Relaxed structures: F-43m CdSe(100) on F-43m CdS(100)

2 cells of CdSe(100) on 2 of CdS(100), with [001] along [001]; the film is strained by −4.1% and −4.1% in the plane and +5.7% along its normal. The learned potential PET-MAD placed the film on the substrate, for up to three pairs of terminations. DFT then relaxed up to 6 Å on each side of the interface, with the rest of the substrate held and the rest of the film rigid, and the same atoms of each slab alone.

The interface (32 Cd, 16 S and 16 Se atoms), relaxed in r2SCAN+rVV10:
64
Lattice="4.1451 4.1451 0 -4.1451 4.1451 0 0 0 64" pbc="T T F"
S 1.972 4.136 7.156
Cd 2.097 2.537 8.914
Cd 2.101 5.748 8.902
S 0.008 2.068 10.317
S 0.016 6.221 10.314
Cd -4.126 4.144 11.791
Cd -0.021 4.146 11.785
S -2.072 4.145 13.244
S 2.072 4.145 13.244
Cd -2.072 2.072 14.709
Cd 2.073 2.073 14.709
S 0 2.072 16.175
S 0 6.218 16.175
Cd 0 0 17.64
Cd 0 4.145 17.64
S -2.072 4.145 19.106
S 2.072 4.145 19.106
Cd -2.072 2.072 20.571
Cd 2.072 2.072 20.571
S 0 2.072 22.037
S 0 6.218 22.037
Cd 0 0 23.502
Cd 0 4.145 23.502
S -2.072 4.145 24.968
S 2.072 4.145 24.968
Cd 2.072 2.077 26.421
Cd 2.072 6.213 26.421
S -0.001 2.075 27.881
S -0.001 6.221 27.882
Cd -4.094 4.148 29.337
Cd -0.051 4.149 29.337
S -2.072 4.147 30.87
Se 2.072 4.146 30.876
Cd -2.07 2.13 32.404
Cd -2.07 6.159 32.405
Se 0.001 2.083 34.015
Se 0.002 6.227 34.015
Cd 0.006 0.011 35.619
Cd 0.017 4.156 35.619
Se -2.063 4.15 37.231
Se 2.082 4.15 37.231
Cd -2.063 2.077 38.846
Cd -2.063 6.222 38.846
Se 0.01 2.077 40.46
Se 0.01 6.222 40.46
Cd -4.135 4.15 42.075
Cd 0.01 4.15 42.075
Se -2.063 4.15 43.689
Se 2.082 4.15 43.689
Cd -2.063 2.077 45.303
Cd -2.063 6.222 45.303
Se 0.01 2.077 46.918
Se 0.01 6.222 46.918
Cd -4.135 4.15 48.532
Cd 0.01 4.15 48.532
Se -2.063 4.15 50.147
Se 2.082 4.15 50.147
Cd -2.052 2.058 51.759
Cd 2.088 2.094 51.759
Se 0.016 2.082 53.384
Se 0.016 6.229 53.377
Cd -3.669 4.152 54.946
Cd -0.438 4.16 54.944
Se -2.053 4.144 56.844

The strained slab of F-43m CdSe(100) alone (16 Cd and 16 Se atoms), relaxed in r2SCAN+rVV10:
32
Lattice="4.1451 4.1451 0 -4.1451 4.1451 0 0 0 40.32" pbc="T T F"
Se 1.964 4.142 7.007
Cd 2.113 2.531 8.902
Cd 2.123 5.755 8.898
Se 0.025 2.075 10.47
Se 0.032 6.23 10.462
Cd -4.12 4.151 12.091
Cd -0.009 4.156 12.086
Se -2.063 4.15 13.7
Se 2.082 4.15 13.7
Cd -2.063 2.077 15.314
Cd -2.063 6.222 15.314
Se 0.01 2.077 16.929
Se 0.01 6.222 16.929
Cd -4.135 4.15 18.543
Cd 0.01 4.15 18.543
Se -2.063 4.15 20.157
Se 2.082 4.15 20.157
Cd -2.063 2.077 21.772
Cd -2.063 6.222 21.772
Se 0.01 2.077 23.386
Se 0.01 6.222 23.386
Cd -4.135 4.15 25.001
Cd 0.01 4.15 25.001
Se -2.063 4.15 26.615
Se 2.082 4.15 26.615
Cd -2.052 2.058 28.228
Cd 2.088 2.094 28.227
Se 0.016 6.229 29.846
Se 0.016 2.082 29.852
Cd -3.669 4.152 31.415
Cd -0.438 4.16 31.412
Se -2.053 4.144 33.313

The interface (32 Cd, 16 S and 16 Se atoms), relaxed in r2SCAN+rVV10:
64
Lattice="4.1451 4.1451 0 -4.1451 4.1451 0 0 0 60.48" pbc="T T F"
Cd 0.002 8.282 6.951
S -1.817 4.143 7.152
S 1.823 4.144 7.156
Cd -2.072 2.071 8.646
Cd -2.072 6.214 8.643
S 0.001 2.061 10.128
S 0 6.23 10.128
Cd 0 0 11.578
Cd 0 4.145 11.578
S -2.072 4.145 13.043
S 2.072 4.145 13.043
Cd -2.072 2.072 14.509
Cd 2.073 2.073 14.509
S 0 2.072 15.974
S 0 6.218 15.974
Cd 0 0 17.44
Cd 0 4.145 17.44
S -2.072 4.145 18.905
S 2.072 4.145 18.905
Cd -2.072 2.072 20.371
Cd 2.072 2.072 20.371
S 0 2.072 21.836
S 0 6.218 21.836
Cd 0 0 23.302
Cd 0 4.145 23.302
S -2.073 4.144 24.759
S 2.072 4.144 24.758
Cd -2.072 2.072 26.211
Cd -2.071 6.217 26.212
S -0.001 2.073 27.673
S 0.001 6.217 27.674
Cd -4.144 4.144 29.134
Cd 0.002 4.145 29.135
Se -2.072 4.147 30.742
Se 2.074 4.145 30.742
Cd -2.063 2.074 32.342
Cd -2.063 6.22 32.346
Se 0.006 2.072 33.955
Se 0.01 6.217 33.956
Cd -4.13 4.145 35.561
Cd 0.015 4.145 35.561
Se -2.058 4.145 37.176
Se 2.088 4.145 37.176
Cd -2.058 2.072 38.79
Cd -2.058 6.217 38.79
Se 0.015 2.072 40.405
Se 0.015 6.217 40.405
Cd -4.13 4.145 42.019
Cd 0.015 4.145 42.019
Se -2.058 4.145 43.633
Se 2.088 4.145 43.633
Cd -2.058 2.072 45.248
Cd -2.058 6.217 45.248
Se 0.015 2.072 46.862
Se 0.015 6.217 46.862
Cd -4.13 4.145 48.477
Cd 0.015 4.145 48.477
Se -2.045 4.146 50.08
Se 2.074 4.149 50.083
Cd -2.047 2.076 51.716
Cd -2.056 6.218 51.711
Se 0.022 1.722 53.364
Se 0.018 6.589 53.353
Cd 0.013 4.157 53.529

The strained slab of F-43m CdSe(100) alone (16 Cd and 16 Se atoms), relaxed in r2SCAN+rVV10:
32
Lattice="4.1451 4.1451 0 -4.1451 4.1451 0 0 0 38.4" pbc="T T F"
Cd 0.005 8.283 7.688
Se -1.707 4.142 7.864
Se 1.718 4.145 7.869
Cd -2.065 2.073 9.513
Cd -2.065 6.215 9.509
Se 0.008 2.06 11.141
Se 0.006 6.23 11.141
Cd -4.13 4.145 12.745
Cd 0.015 4.145 12.745
Se -2.058 4.145 14.36
Se 2.088 4.145 14.36
Cd -2.058 2.072 15.974
Cd -2.058 6.217 15.974
Se 0.015 2.072 17.589
Se 0.015 6.217 17.589
Cd -4.13 4.145 19.203
Cd 0.015 4.145 19.203
Se -2.058 4.145 20.817
Se 2.088 4.145 20.817
Cd -2.058 2.072 22.432
Cd -2.058 6.217 22.432
Se 0.015 2.072 24.046
Se 0.015 6.217 24.046
Cd -4.13 4.145 25.66
Cd 0.015 4.145 25.66
Se -2.045 4.146 27.264
Se 2.074 4.149 27.267
Cd -2.047 2.076 28.9
Cd -2.056 6.218 28.895
Se 0.022 1.722 30.548
Se 0.018 6.589 30.537
Cd 0.013 4.157 30.712

The interface (32 Cd, 16 S and 16 Se atoms), relaxed in r2SCAN+rVV10:
64
Lattice="4.1451 4.1451 0 -4.1451 4.1451 0 0 0 64" pbc="T T F"
S 1.972 4.136 7.586
Cd 2.097 2.537 9.345
Cd 2.101 5.748 9.333
S 0.008 2.068 10.748
S 0.016 6.221 10.744
Cd -4.126 4.144 12.221
Cd -0.021 4.146 12.216
S -2.072 4.145 13.674
S 2.072 4.145 13.674
Cd -2.072 2.072 15.139
Cd 2.073 2.073 15.139
S 0 2.072 16.605
S 0 6.218 16.605
Cd 0 0 18.07
Cd 0 4.145 18.07
S -2.072 4.145 19.536
S 2.072 4.145 19.536
Cd -2.072 2.072 21.002
Cd 2.072 2.072 21.002
S 0 2.072 22.467
S 0 6.218 22.467
Cd 0 0 23.933
Cd 0 4.145 23.933
S -2.072 4.145 25.398
S 2.072 4.145 25.398
Cd 2.071 2.073 26.843
Cd 2.071 6.199 26.901
S 0.032 2.217 28.348
S -0.035 6.358 28.348
Cd -3.775 4.402 29.809
Cd -0.372 4.404 29.819
S -2.077 3.384 31.178
Cd -2.09 5.23 33.082
Se -0.381 1.387 33.455
Se 0.345 5.534 33.451
Cd 0.003 3.454 35.094
Cd -0.038 7.598 35.097
Se -2.09 3.482 36.718
Se 2.054 3.455 36.731
Cd -2.091 5.542 38.337
Cd 2.054 5.542 38.337
Se -0.018 1.397 39.952
Se -0.018 5.542 39.952
Cd -0.018 3.47 41.566
Cd -0.018 7.615 41.566
Se -2.091 3.47 43.18
Se 2.054 3.47 43.18
Cd -2.091 5.542 44.795
Cd 2.054 5.542 44.795
Se -0.018 1.397 46.409
Se -0.018 5.542 46.409
Cd -0.018 3.47 48.023
Cd -0.018 7.615 48.023
Se -2.091 3.47 49.638
Se 2.054 3.47 49.638
Cd -2.091 5.542 51.252
Cd 2.054 5.542 51.252
Se -0.032 1.401 52.859
Se -0.005 5.544 52.856
Cd -0.008 3.474 54.492
Cd -0.016 7.615 54.487
Se 2.061 3.12 56.14
Se -2.088 3.842 56.129
Cd 2.053 5.555 56.304
